Relaxed point defects in BeBaTe2 (I-42d)

Each is one defect in a periodic cell, named by the atoms that it adds and removes. Nearby atoms may have rearranged, and its site needn't be the most stable one. Unless it was free, the lattice is the bulk crystal's, which may come from another functional.

Te in place of one Be atom (Ba12Be11Te25, charge +4), loosely relaxed in r2SCAN+rVV10:
48
Lattice="-7.7015 0 8.3043 -7.7015 0 -8.3043 -3.8507 -11.5522 -4.1521" pbc="T T T"
Te -10.303 -9.254 -11.069
Te -9.551 -6.69 -9.47
Te -8.723 -9.531 -7.075
Te -8.923 -2.195 -7.015
Be -15.257 -11.276 -6.339
Ba -11.554 -7.614 -6.246
Be -7.423 -3.928 -6.163
Te -6.291 -10.218 -5.4
Te -9.705 -4.742 -5.357
Te -13.33 -10.376 -5.306
Te -5.665 -2.645 -5.211
Ba -15.289 -7.703 -4.328
Be -11.689 -3.845 -4.189
Ba -7.876 -7.467 -4.01
Ba -7.708 -0.034 -4.022
Te -12.66 -5.839 -3.218
Te -10.415 -9.647 -3.132
Te -5.066 -5.672 -3.122
Te -10.578 -2.074 -2.923
Ba -15.367 -11.54 -2.18
Ba -15.28 -3.913 -2.176
Be -3.986 -0.289 -2.162
Ba -7.746 -11.523 -2.137
Be -11.566 -7.743 -2.112
Be -4.142 -7.528 -1.972
Ba -7.769 -3.869 -1.886
Te -12.941 -1.345 -1.258
Te -13.499 -8.858 -1.114
Te -9.668 -6.606 -1.065
Te -5.854 -1.207 -1.064
Te -5.847 -8.873 -1.013
Ba -3.912 -3.918 -0.168
Ba -11.565 -11.536 -0.102
Be -15.329 -7.752 -0.015
Be -7.75 -7.686 -0.003
Be -7.7 -0.022 0.016
Ba -11.471 -4.05 0.274
Te -14.256 -5.851 1.048
Te -6.585 -5.77 1.013
Te -8.928 -9.584 1.059
Te -8.869 -1.92 1.054
Be -7.726 -3.86 2.072
Ba -11.591 -7.731 2.185
Te -5.777 -2.696 3.007
Te -9.596 -5.038 3.173
Te -11.515 -11.49 4.072
Be -11.484 -3.837 4.155
Te -10.318 -1.984 5.233

Te in place of one Be atom (Ba12Be11Te25, charge +2), relaxed in r2SCAN+rVV10:
48
Lattice="-7.7015 0 8.3043 -7.7015 0 -8.3043 -3.8507 -11.5522 -4.1521" pbc="T T T"
Te -9.534 -6.706 -9.619
Te -8.934 -9.629 -7.313
Te -8.857 -2.177 -7.297
Ba -11.588 -7.703 -6.296
Be -7.812 -11.524 -6.219
Be -7.452 -3.901 -6.249
Te -9.79 -4.726 -5.592
Te -13.375 -10.417 -5.255
Te -5.724 -2.686 -5.149
Te -6.342 -10.14 -4.877
Ba -15.246 -7.685 -4.29
Be -11.595 -3.786 -4.205
Ba -7.984 -7.391 -4.118
Be -3.805 -3.795 -4.082
Ba -7.689 -0.019 -4.094
Te -10.329 -1.925 -3.252
Te -12.58 -5.794 -3.167
Te -10.397 -9.653 -3.108
Te -5.114 -5.701 -3.109
Te -18.068 -9.313 -3.017
Be -11.53 -7.736 -2.08
Ba -15.227 -3.824 -2.128
Be -11.388 -0.009 -2.131
Ba -15.373 -11.537 -2.035
Ba -7.725 -11.544 -2.011
Be -4.136 -7.579 -2.022
Ba -7.788 -3.767 -1.915
Te -13.468 -8.841 -1.031
Te -9.593 -6.622 -1.046
Te -5.801 -1.163 -1.028
Te -5.788 -8.861 -0.904
Te -12.868 -1.409 -0.838
Ba -11.553 -11.54 -0.182
Ba -3.942 -3.926 -0.234
Be -15.432 -7.797 -0.033
Be -7.696 -0.023 0.011
Be -7.734 -7.737 0.069
Ba -11.435 -4.127 0.335
Te -14.29 -5.882 1.044
Te -8.886 -9.698 1.124
Te -6.595 -5.76 1.065
Te -8.891 -1.924 1.065
Be -7.759 -3.852 2.121
Ba -11.642 -7.835 2.188
Te -5.823 -2.7 3.118
Te -9.637 -5.035 3.215
Te -11.477 -11.527 3.644
Te -10.35 -1.844 5.263

Te in place of one Be atom (Ba12Be11Te25, charge +1, atomic moments summing to 0.6 μB), loosely relaxed in r2SCAN+rVV10:
48
Lattice="-7.7015 0 8.3043 -7.7015 0 -8.3043 -3.8507 -11.5522 -4.1521" pbc="T T T"
Te -9.525 -6.474 -9.427
Ba -11.535 -11.526 -8.337
Be -7.727 -7.729 -8.32
Te -8.935 -9.633 -7.404
Te -8.909 -2.264 -7.342
Be -7.858 -11.525 -6.285
Ba -11.537 -7.713 -6.293
Be -7.559 -3.971 -6.2
Te -9.76 -4.877 -5.395
Te -13.41 -10.385 -5.269
Te -5.787 -2.699 -5.183
Te -6.309 -10.204 -4.98
Ba -15.2 -7.61 -4.165
Be -11.595 -3.79 -4.171
Be -3.858 -3.786 -4.092
Ba -7.862 -7.448 -3.999
Te -10.329 -1.862 -3.346
Te -10.416 -9.619 -3.153
Te -17.986 -9.299 -3.111
Te -12.615 -5.673 -2.977
Te -5.061 -5.663 -3.025
Be -11.396 -0.015 -2.157
Ba -15.418 -11.521 -2.067
Ba -7.697 -11.531 -2.068
Be -11.528 -7.704 -2.056
Ba -15.312 -3.698 -2.122
Be -3.912 -7.537 -2.011
Ba -7.836 -3.774 -2
Te -5.838 -1.158 -1.071
Te -13.478 -8.819 -1.042
Te -5.729 -8.829 -0.998
Te -9.564 -6.627 -1.009
Te -12.831 -1.442 -0.838
Ba -11.585 -11.537 -0.225
Ba -4.024 -3.925 -0.127
Be -7.724 -0.008 -0.027
Be -7.688 -7.785 0.059
Ba -11.499 -4.183 0.359
Te -8.876 -9.754 1.036
Te -8.9 -1.954 0.996
Te -6.608 -5.822 1.134
Te -14.266 -5.966 1.22
Be -7.77 -3.855 2.111
Ba -11.553 -7.882 2.215
Te -5.8 -2.698 3.065
Te -9.642 -5.016 3.236
Te -10.42 -1.824 5.188
Te -7.676 -0.154 7.707

Ba in place of one Te atom (Ba13Be12Te23, charge +4), loosely relaxed in r2SCAN+rVV10:
48
Lattice="-7.7015 0 8.3043 -7.7015 0 -8.3043 -3.8507 -11.5522 -4.1521" pbc="T T T"
Ba -10.916 -10.178 -11.388
Te -9.568 -6.873 -9.837
Te -8.919 -9.699 -7.499
Te -8.908 -1.759 -7.037
Be -7.787 -11.425 -6.205
Be -7.698 -3.801 -6.215
Ba -11.485 -7.768 -6.059
Te -5.717 -10.201 -5.294
Te -9.581 -4.958 -5.178
Te -5.689 -2.585 -5.22
Te -13.522 -10.48 -5.053
Ba -15.206 -7.574 -4.336
Ba -7.702 -7.618 -4.082
Be -11.534 -3.884 -4.145
Ba -7.764 -0.23 -3.602
Te -10.352 -9.621 -3.101
Te -12.601 -5.811 -3.123
Te -5.081 -5.59 -3.138
Te -10.517 -1.989 -2.967
Ba -15.321 -3.999 -2.288
Be -11.487 -7.708 -2.084
Be -11.618 -0.012 -2.023
Ba -7.739 -11.518 -1.898
Ba -7.709 -3.799 -1.888
Be -4.195 -7.158 -1.692
Te -9.55 -6.548 -1.081
Te -13.732 -1.116 -1.058
Te -13.43 -8.806 -1.05
Te -5.595 -8.908 -0.91
Te -5.642 -1.135 -0.88
Be -0.885 -0.876 -0.928
Ba -11.412 -11.494 -0.085
Be -15.416 -7.738 -0.097
Ba -11.594 -3.755 -0.033
Be -7.72 -7.684 0.082
Ba -3.697 -3.895 0.111
Be -7.653 -0.03 0.1
Te -14.412 -5.662 0.869
Te -6.461 -5.814 1.044
Te -8.766 -1.973 1.096
Te -8.879 -9.52 1.276
Ba -11.656 -7.43 1.719
Be -7.64 -3.893 2.092
Ba -11.201 -0.092 2.266
Te -9.647 -4.967 3.072
Te -5.724 -2.753 3.097
Be -11.469 -3.773 4.169
Te -10.232 -1.796 5.437

Ba in place of one Te atom (Ba13Be12Te23, charge -2, atomic moments summing to 0.7 μB), loosely relaxed in r2SCAN+rVV10:
48
Lattice="-7.7015 0 8.3043 -7.7015 0 -8.3043 -3.8507 -11.5522 -4.1521" pbc="T T T"
Ba -10.968 -10.538 -10.976
Te -9.577 -6.526 -9.404
Ba -11.629 -11.527 -7.584
Te -9.008 -2.082 -7.497
Te -8.822 -9.588 -7.341
Be -7.686 -11.486 -6.257
Be -7.808 -3.825 -6.275
Be -15.355 -11.516 -6.139
Ba -11.54 -7.662 -6.109
Te -5.643 -10.404 -5.224
Te -6.051 -2.467 -5.185
Te -9.612 -5.002 -5.106
Te -13.501 -10.342 -4.986
Be -4.04 -3.63 -4.254
Ba -7.557 -7.682 -4.063
Be -11.6 -3.895 -4.133
Be -11.506 -11.522 -4.046
Ba -15.654 -7.707 -3.965
Te -10.474 -1.896 -3.153
Te -10.326 -9.569 -3.096
Te -12.724 -5.791 -3.057
Te -5.093 -5.49 -3.088
Be -3.617 -7.417 -2.694
Ba -15.453 -3.709 -2.214
Ba -7.777 -3.721 -2.059
Ba -7.618 -11.543 -2.003
Be -11.488 -7.664 -2.036
Te -9.506 -6.552 -1.068
Te -5.589 -8.811 -1.043
Te -13.362 -8.821 -0.946
Te -5.66 -1.077 -0.908
Te -13.302 -1.066 -0.769
Ba -3.959 -3.988 -0.078
Ba -11.566 -3.904 -0.072
Be -7.638 -7.747 0.019
Be -15.338 -7.649 -0.032
Te -8.803 -1.986 0.956
Te -8.805 -9.604 1.116
Te -14.262 -5.744 1.13
Te -6.575 -5.861 1.179
Ba -11.525 -7.616 2.083
Be -7.732 -3.872 2.082
Ba -11.279 -0.072 2.188
Te -5.755 -2.732 3.049
Te -9.736 -4.892 3.081
Ba -7.66 -0.047 4.256
Te -10.481 -1.882 5.13
Be -8.07 -0.877 7.246

Ba in place of one Te atom (Ba13Be12Te23, charge +3, atomic moments summing to 0.3 μB), loosely relaxed in r2SCAN+rVV10:
48
Lattice="-7.7015 0 8.3043 -7.7015 0 -8.3043 -3.8507 -11.5522 -4.1521" pbc="T T T"
Ba -10.932 -10.209 -11.289
Te -9.607 -6.77 -9.704
Te -8.906 -9.686 -7.47
Te -8.916 -1.806 -7.043
Be -15.47 -11.55 -6.184
Be -7.764 -11.423 -6.208
Be -7.677 -3.803 -6.191
Ba -11.502 -7.729 -6.086
Te -5.705 -10.225 -5.279
Te -9.575 -4.956 -5.154
Te -5.664 -2.561 -5.219
Te -13.474 -10.47 -5.128
Ba -15.308 -7.705 -4.258
Ba -7.708 -7.64 -4.101
Be -11.552 -3.891 -4.147
Ba -7.741 -0.23 -3.618
Te -5.083 -5.588 -3.154
Te -10.365 -9.619 -3.111
Te -12.629 -5.829 -3.143
Te -10.518 -2 -2.962
Ba -15.318 -3.997 -2.301
Be -11.495 -7.699 -2.082
Ba -15.093 -11.544 -2.009
Ba -7.741 -11.503 -1.93
Ba -7.705 -3.809 -1.879
Be -4.196 -7.158 -1.701
Te -9.567 -6.532 -1.086
Te -13.733 -1.122 -1.085
Te -13.411 -8.792 -1.004
Te -5.62 -8.877 -0.914
Te -5.638 -1.136 -0.896
Be -0.836 -0.877 -0.902
Ba -11.425 -11.526 -0.082
Be -15.419 -7.724 -0.07
Ba -11.595 -3.748 -0.022
Be -7.727 -7.675 0.064
Ba -3.733 -3.875 0.114
Be -7.65 -0.032 0.065
Te -14.376 -5.673 0.913
Te -6.484 -5.812 1.052
Te -8.764 -1.975 1.068
Te -8.854 -9.561 1.165
Ba -11.584 -7.484 1.733
Be -7.644 -3.893 2.093
Te -9.62 -4.983 3.108
Te -5.721 -2.736 3.082
Be -11.449 -3.757 4.175
Te -10.235 -1.81 5.435

Ba in place of one Te atom (Ba13Be12Te23, charge +1, atomic moments summing to 0.4 μB), loosely relaxed in r2SCAN+rVV10:
48
Lattice="-7.7015 0 8.3043 -7.7015 0 -8.3043 -3.8507 -11.5522 -4.1521" pbc="T T T"
Ba -10.858 -9.531 -11.06
Te -9.447 -6.581 -9.65
Te -8.886 -9.668 -7.52
Te -8.999 -1.996 -7.282
Be -7.722 -11.507 -6.267
Ba -11.531 -7.751 -6.174
Be -7.814 -3.875 -6.229
Be -15.432 -11.528 -6.071
Te -5.654 -10.333 -5.255
Te -5.976 -2.6 -5.172
Te -13.478 -10.428 -5.062
Te -9.66 -5.053 -5.142
Ba -15.387 -7.605 -4.366
Ba -7.6 -7.694 -4.066
Be -11.601 -3.945 -4.1
Be -4.091 -3.71 -4.138
Ba -7.9 -0.126 -3.72
Te -10.337 -9.615 -3.138
Te -12.723 -5.808 -3.029
Te -5.018 -5.68 -3.018
Te -10.575 -2.007 -2.961
Be -11.5 -7.716 -2.098
Ba -7.714 -3.841 -2.033
Ba -15.303 -3.675 -1.956
Te -13.386 -8.893 -1.07
Te -9.547 -6.565 -1.12
Te -5.698 -1.14 -0.968
Te -5.836 -9.013 -0.941
Te -13.338 -0.801 -0.41
Be -15.283 -7.697 -0.152
Ba -3.849 -4.036 -0.054
Be -7.754 -7.797 0.03
Ba -11.598 -3.852 -0.018
Be -7.648 -0.017 0.06
Te -8.775 -2.011 1.009
Te -6.564 -5.856 1.07
Te -14.321 -5.776 1.084
Te -8.905 -9.649 1.171
Ba -11.538 -7.58 1.806
Be -7.666 -3.904 2.11
Ba -3.919 -0.088 2.159
Ba -11.313 -0.176 2.336
Te -9.798 -4.871 3.051
Te -5.811 -2.776 3.186
Ba -7.689 -0.054 4.265
Be -10.533 -6.599 4.73
Te -10.46 -1.958 5.255
Be -8.041 -0.672 7.599

Ba in place of one Te atom (Ba13Be12Te23, charge -1, atomic moments summing to 0.3 μB), loosely relaxed in r2SCAN+rVV10:
48
Lattice="-7.7015 0 8.3043 -7.7015 0 -8.3043 -3.8507 -11.5522 -4.1521" pbc="T T T"
Ba -10.946 -10.526 -11.009
Te -9.579 -6.528 -9.409
Ba -11.653 -11.53 -7.607
Te -9.012 -2.055 -7.46
Te -8.851 -9.593 -7.371
Be -7.705 -11.494 -6.277
Be -7.805 -3.82 -6.274
Be -15.363 -11.508 -6.123
Ba -11.539 -7.637 -6.094
Te -5.66 -10.404 -5.245
Te -6.045 -2.465 -5.191
Te -9.602 -4.993 -5.093
Te -13.472 -10.338 -5.003
Be -4.035 -3.636 -4.264
Ba -7.566 -7.692 -4.093
Be -11.595 -3.901 -4.126
Be -11.495 -11.514 -4.028
Ba -15.639 -7.715 -3.972
Te -10.317 -9.582 -3.064
Te -5.094 -5.504 -3.112
Te -10.472 -1.906 -3.103
Te -12.724 -5.79 -3.048
Be -3.608 -7.411 -2.693
Ba -15.455 -3.721 -2.214
Ba -7.626 -11.545 -2.009
Be -11.491 -7.667 -2.029
Ba -7.767 -3.767 -2.033
Te -5.582 -8.805 -1.057
Te -9.5 -6.562 -1.071
Te -13.359 -8.823 -0.938
Te -5.69 -1.087 -0.925
Te -13.347 -1.066 -0.801
Ba -3.94 -3.987 -0.103
Ba -11.578 -3.891 -0.056
Be -15.341 -7.65 -0.045
Be -7.628 -7.742 0.03
Te -8.798 -1.972 0.976
Te -8.797 -9.598 1.126
Te -14.277 -5.742 1.117
Te -6.563 -5.84 1.158
Ba -11.534 -7.601 2.082
Be -7.72 -3.869 2.088
Ba -11.263 -0.072 2.213
Te -5.737 -2.73 3.045
Te -9.724 -4.897 3.084
Ba -7.648 -0.05 4.277
Te -10.487 -1.89 5.135
Be -8.102 -0.884 7.259

Be in place of one Te atom (Ba12Be13Te23, charge +2), relaxed in r2SCAN+rVV10:
48
Lattice="-7.7015 0 8.3043 -7.7015 0 -8.3043 -3.8507 -11.5522 -4.1521" pbc="T T T"
Te -9.48 -6.717 -9.603
Be -7.443 -0.1 -7.971
Te -8.8 -9.672 -7.262
Te -8.832 -1.987 -7.281
Be -15.319 -11.546 -6.212
Be -7.696 -3.869 -6.219
Ba -11.468 -7.733 -6.133
Te -13.391 -10.416 -5.241
Te -9.608 -5.021 -5.198
Te -5.733 -2.707 -5.238
Te -5.555 -10.321 -5.12
Ba -15.389 -7.71 -4.241
Ba -7.656 -7.687 -4.193
Be -11.554 -3.914 -4.163
Ba -7.662 -0.132 -4.049
Te -10.34 -9.637 -3.101
Te -12.712 -5.825 -3.128
Te -5.025 -5.661 -3.118
Te -10.436 -1.969 -3.101
Be -4.449 -9.987 -2.937
Ba -15.477 -11.499 -2.089
Be -11.551 -7.736 -2.115
Ba -15.336 -3.793 -2.076
Ba -7.717 -3.81 -2.001
Be -3.846 -0.004 -2.016
Be -3.937 -7.323 -1.917
Te -9.622 -6.526 -1.151
Te -13.438 -8.91 -1.066
Te -5.581 -8.897 -1.12
Te -5.693 -1.18 -0.965
Te -13.377 -1.06 -0.953
Be -15.343 -7.791 -0.017
Be -7.841 -7.63 0.002
Ba -3.774 -3.944 -0.01
Ba -11.538 -3.824 0.043
Be -7.643 -0.008 0.015
Te -8.786 -9.616 1.032
Te -6.526 -5.864 1.025
Te -14.289 -5.789 0.993
Te -8.833 -1.891 1.075
Ba -11.542 -7.622 1.831
Be -7.714 -3.873 2.057
Ba -3.861 -0.089 2.12
Te -9.64 -4.994 3.097
Te -5.759 -2.782 3.072
Ba -7.641 -0.034 4.126
Be -11.505 -3.763 4.154
Te -10.35 -1.862 5.223

Be in place of one Te atom (Ba12Be13Te23, charge +4), relaxed in r2SCAN+rVV10:
48
Lattice="-7.7015 0 8.3043 -7.7015 0 -8.3043 -3.8507 -11.5522 -4.1521" pbc="T T T"
Te -9.513 -6.64 -9.513
Te -8.861 -9.678 -7.308
Te -8.793 -1.933 -7.076
Be -7.621 -3.921 -6.203
Ba -11.586 -7.716 -6.105
Te -13.435 -10.437 -5.182
Te -9.617 -4.982 -5.227
Te -5.65 -2.792 -5.103
Te -5.35 -10.164 -4.995
Ba -7.969 -7.775 -4.462
Ba -15.39 -7.736 -4.175
Be -11.551 -3.915 -4.129
Ba -7.678 -0.304 -3.793
Te -5.016 -6.273 -3.479
Be -5.05 -8.654 -3.21
Te -12.706 -5.859 -3.173
Te -10.393 -9.73 -3.094
Te -10.426 -2.066 -2.965
Be -11.554 -7.772 -2.154
Be -4.178 -0.146 -2.203
Ba -7.577 -4.023 -2.104
Ba -15.249 -3.809 -2.088
Be -11.468 -0.013 -2.051
Be -3.943 -7.345 -1.682
Te -9.561 -6.619 -1.233
Te -13.461 -8.9 -1.072
Te -5.404 -9.072 -0.906
Te -5.777 -1.264 -0.909
Te -13.355 -0.999 -0.795
Ba -11.438 -11.548 -0.126
Be -15.459 -0.336 -0.074
Be -15.339 -7.751 -0.025
Be -7.781 -7.672 0
Ba -11.448 -3.86 -0.021
Ba -3.722 -3.875 0.146
Be -7.729 -0.064 0.057
Te -14.258 -5.757 0.934
Te -8.748 -9.638 1.041
Te -6.511 -5.826 0.961
Te -8.846 -1.929 1.145
Ba -11.462 -7.548 1.678
Be -7.648 -3.859 2.072
Ba -11.508 -0.03 2.119
Ba -3.809 -0.021 2.186
Te -5.709 -2.746 3.097
Te -9.553 -4.972 3.165
Be -11.201 -3.451 3.977
Te -10.26 -1.756 5.375

Be in place of one Te atom (Ba12Be13Te23, charge -2), relaxed in r2SCAN+rVV10:
48
Lattice="-7.7015 0 8.3043 -7.7015 0 -8.3043 -3.8507 -11.5522 -4.1521" pbc="T T T"
Be -10.89 -9.701 -11.136
Te -9.565 -6.477 -9.333
Ba -11.425 -11.549 -8.306
Be -7.697 -7.698 -8.281
Be -7.595 -0.031 -7.958
Te -8.86 -2.106 -7.409
Te -8.85 -9.516 -7.115
Ba -11.652 -7.67 -6.26
Be -15.37 -11.524 -6.23
Be -7.691 -11.487 -6.216
Be -7.748 -3.922 -6.242
Te -5.807 -2.727 -5.279
Te -13.479 -10.364 -5.178
Te -9.648 -5.05 -5.156
Te -5.664 -10.446 -5.149
Be -11.596 -3.867 -4.171
Ba -7.667 -7.749 -4.115
Ba -15.764 -7.905 -3.834
Te -10.417 -1.889 -3.18
Te -12.785 -5.809 -3.135
Te -4.993 -5.664 -3.089
Te -10.397 -9.698 -3.031
Be -3.538 -7.63 -2.431
Ba -7.723 -3.815 -2.152
Ba -15.608 -11.523 -2.096
Ba -7.516 -11.543 -2.073
Be -11.593 -7.723 -2.078
Ba -15.42 -3.77 -2.118
Te -5.484 -8.856 -1.179
Te -9.606 -6.578 -1.128
Te -5.795 -1.123 -1.08
Te -13.511 -8.883 -1.024
Te -13.437 -1.082 -1.007
Be -7.637 -7.713 -0.12
Ba -3.909 -3.856 -0.109
Ba -11.522 -11.514 0.016
Ba -11.562 -3.89 -0.035
Be -7.724 -0.006 -0.007
Te -6.566 -5.761 0.928
Te -8.786 -9.567 1.039
Te -8.899 -1.926 1.007
Te -14.216 -5.82 1.084
Be -7.714 -3.852 2.007
Ba -11.536 -7.697 2.222
Te -5.753 -2.693 2.996
Te -9.563 -5.004 3.14
Be -11.568 -3.818 4.085
Te -10.444 -1.844 5.105

Be in place of one Te atom (Ba12Be13Te23, charge +1, atomic moments summing to 0.4 μB), relaxed in r2SCAN+rVV10:
48
Lattice="-7.7015 0 8.3043 -7.7015 0 -8.3043 -3.8507 -11.5522 -4.1521" pbc="T T T"
Te -9.508 -6.677 -9.53
Be -7.558 -0.091 -7.972
Te -8.81 -9.672 -7.271
Te -8.861 -2.052 -7.323
Be -15.347 -11.535 -6.196
Ba -11.481 -7.724 -6.188
Be -7.711 -3.902 -6.217
Te -13.407 -10.397 -5.228
Te -9.615 -5.032 -5.152
Te -5.766 -2.712 -5.233
Te -5.571 -10.362 -5.117
Ba -15.434 -7.724 -4.159
Ba -7.64 -7.689 -4.145
Be -11.566 -3.898 -4.144
Ba -7.702 -0.091 -4.096
Be -4.187 -9.687 -3.053
Te -10.336 -9.641 -3.106
Te -12.723 -5.806 -3.095
Te -5.014 -5.662 -3.072
Te -10.439 -1.945 -3.1
Be -3.782 -7.588 -2.299
Ba -15.481 -11.51 -2.085
Be -11.538 -7.728 -2.098
Ba -15.36 -3.799 -2.067
Ba -7.728 -3.823 -2.023
Be -3.857 -0.015 -2.037
Te -5.586 -8.891 -1.108
Te -9.612 -6.551 -1.096
Te -13.427 -8.901 -1.049
Te -5.716 -1.173 -0.986
Te -13.399 -1.055 -0.908
Be -15.35 -7.773 -0.032
Be -7.759 -7.665 -0.014
Ba -3.827 -3.981 -0.029
Ba -11.558 -3.852 0.049
Be -7.661 -0.005 0.013
Te -14.27 -5.825 1.043
Te -8.785 -9.603 1.055
Te -6.541 -5.861 1.08
Te -8.852 -1.899 1.059
Ba -11.533 -7.64 2.007
Be -7.707 -3.855 2.061
Ba -3.792 -0.061 2.08
Te -9.63 -4.975 3.112
Te -5.747 -2.751 3.064
Ba -7.631 -0.009 4.13
Be -11.538 -3.786 4.153
Te -10.366 -1.853 5.183

Be in place of one Te atom (Ba12Be13Te23, charge +3, atomic moments summing to 0.4 μB), loosely relaxed in r2SCAN+rVV10:
48
Lattice="-7.7015 0 8.3043 -7.7015 0 -8.3043 -3.8507 -11.5522 -4.1521" pbc="T T T"
Te -9.494 -6.581 -9.452
Te -8.848 -9.653 -7.287
Te -8.821 -1.934 -7.097
Be -15.329 -11.545 -6.184
Ba -11.576 -7.695 -6.17
Be -7.643 -3.914 -6.205
Te -13.431 -10.412 -5.166
Te -9.61 -5.015 -5.222
Te -5.45 -10.233 -5.08
Te -5.708 -2.77 -5.106
Ba -7.918 -7.787 -4.364
Ba -15.452 -7.767 -4.127
Be -11.535 -3.924 -4.127
Ba -7.715 -0.201 -3.833
Te -5.06 -6.184 -3.442
Be -4.856 -8.692 -3.327
Te -12.706 -5.87 -3.181
Te -10.391 -9.717 -3.083
Te -10.43 -2.056 -2.954
Be -11.545 -7.762 -2.135
Ba -7.564 -4.024 -2.112
Ba -15.242 -3.808 -2.089
Be -4.075 -0.077 -2.112
Be -3.745 -7.54 -1.948
Te -9.565 -6.622 -1.19
Te -13.46 -8.886 -1.059
Te -5.537 -8.975 -0.995
Te -5.767 -1.239 -0.919
Te -13.355 -1.003 -0.776
Ba -11.447 -11.546 -0.064
Be -7.7 -7.726 -0.054
Be -15.488 -0.329 -0.11
Be -15.335 -7.725 -0.017
Ba -11.438 -3.863 0.001
Ba -3.758 -3.901 0.114
Be -7.713 -0.05 0.056
Te -14.237 -5.729 0.932
Te -6.527 -5.813 0.963
Te -8.771 -9.631 1.068
Te -8.826 -1.924 1.139
Ba -11.476 -7.564 1.755
Be -7.643 -3.865 2.078
Ba -11.526 -0.031 2.178
Ba -3.802 -0.007 2.188
Te -5.711 -2.75 3.123
Te -9.556 -4.965 3.156
Be -11.326 -3.604 4.052
Te -10.302 -1.818 5.347

Be in place of one Te atom (Ba12Be13Te23, charge -1, atomic moments summing to 0.3 μB), loosely relaxed in r2SCAN+rVV10:
48
Lattice="-7.7015 0 8.3043 -7.7015 0 -8.3043 -3.8507 -11.5522 -4.1521" pbc="T T T"
Be -11.178 -9.639 -11.298
Te -9.569 -6.54 -9.392
Be -7.589 -0.096 -7.913
Te -8.883 -2.105 -7.354
Te -8.825 -9.595 -7.217
Be -15.375 -11.532 -6.207
Be -7.664 -11.511 -6.208
Ba -11.579 -7.709 -6.233
Be -7.74 -3.926 -6.214
Te -5.786 -2.712 -5.281
Te -13.451 -10.378 -5.215
Te -5.596 -10.409 -5.125
Te -9.635 -5.058 -5.128
Be -11.55 -11.551 -4.161
Be -11.591 -3.883 -4.156
Ba -7.657 -0.047 -4.152
Ba -7.632 -7.734 -4.142
Ba -15.684 -7.859 -3.936
Te -10.373 -9.655 -3.085
Te -12.764 -5.8 -3.113
Te -5.018 -5.625 -3.079
Te -10.436 -1.919 -3.132
Be -3.638 -7.562 -2.48
Ba -15.599 -11.464 -2.152
Ba -7.568 -11.547 -2.089
Be -11.569 -7.715 -2.091
Ba -15.404 -3.79 -2.094
Ba -7.736 -3.807 -2.07
Te -5.495 -8.861 -1.17
Te -9.591 -6.569 -1.118
Te -5.756 -1.128 -1.052
Te -13.466 -8.88 -1.036
Te -13.457 -1.082 -0.99
Be -7.676 -7.696 -0.059
Ba -3.892 -3.898 -0.08
Ba -11.52 -11.526 0.001
Be -15.381 -7.724 -0.021
Ba -11.564 -3.86 0.015
Te -8.791 -9.594 1.033
Te -6.56 -5.803 1.009
Te -8.879 -1.906 1.025
Te -14.245 -5.831 1.079
Be -7.707 -3.841 2.033
Ba -11.529 -7.666 2.139
Te -5.745 -2.7 3.02
Te -9.595 -4.973 3.129
Be -11.556 -3.782 4.108
Te -10.396 -1.851 5.147

Be in place of one Te atom (Ba12Be13Te23, charge -3, atomic moments summing to 0.4 μB), loosely relaxed in r2SCAN+rVV10:
48
Lattice="-7.7015 0 8.3043 -7.7015 0 -8.3043 -3.8507 -11.5522 -4.1521" pbc="T T T"
Be -11.304 -11.536 -12.188
Be -10.58 -9.667 -11.358
Te -9.625 -6.509 -9.25
Ba -11.428 -11.496 -8.434
Be -7.705 -7.705 -8.237
Te -8.84 -2.041 -7.308
Te -8.834 -9.539 -7.086
Be -7.673 -11.499 -6.167
Ba -11.634 -7.65 -6.217
Be -7.697 -3.895 -6.207
Te -13.52 -10.369 -5.253
Te -5.721 -2.689 -5.302
Te -5.613 -10.45 -5.116
Te -9.58 -5.061 -5.104
Be -11.621 -11.538 -4.183
Be -11.558 -3.874 -4.161
Be -3.861 -3.803 -4.158
Ba -7.601 -7.748 -4.107
Ba -15.769 -7.831 -3.812
Te -10.378 -1.912 -3.187
Te -10.442 -9.633 -3.098
Te -12.789 -5.786 -3.14
Te -4.973 -5.657 -3.038
Ba -15.739 -11.426 -2.373
Be -3.573 -7.763 -2.345
Be -11.546 -0.008 -2.158
Ba -7.604 -11.517 -2.099
Be -11.624 -7.701 -2.068
Ba -7.722 -3.833 -2.091
Ba -15.463 -3.849 -2.035
Te -5.625 -8.817 -1.173
Te -13.472 -1.189 -1.161
Te -9.659 -6.571 -1.054
Te -5.824 -1.115 -1.07
Te -13.54 -8.879 -1.035
Be -7.679 -7.735 -0.088
Ba -11.591 -3.864 -0.031
Ba -3.894 -3.838 -0.049
Te -8.833 -9.673 0.914
Te -6.593 -5.764 0.964
Te -8.936 -1.893 1.044
Te -14.191 -5.842 1.124
Be -7.714 -3.829 2.025
Ba -11.438 -7.736 2.228
Te -5.721 -2.702 2.984
Te -9.566 -4.961 3.176
Ba -7.762 -0.04 4.128
Te -10.431 -1.902 5.239
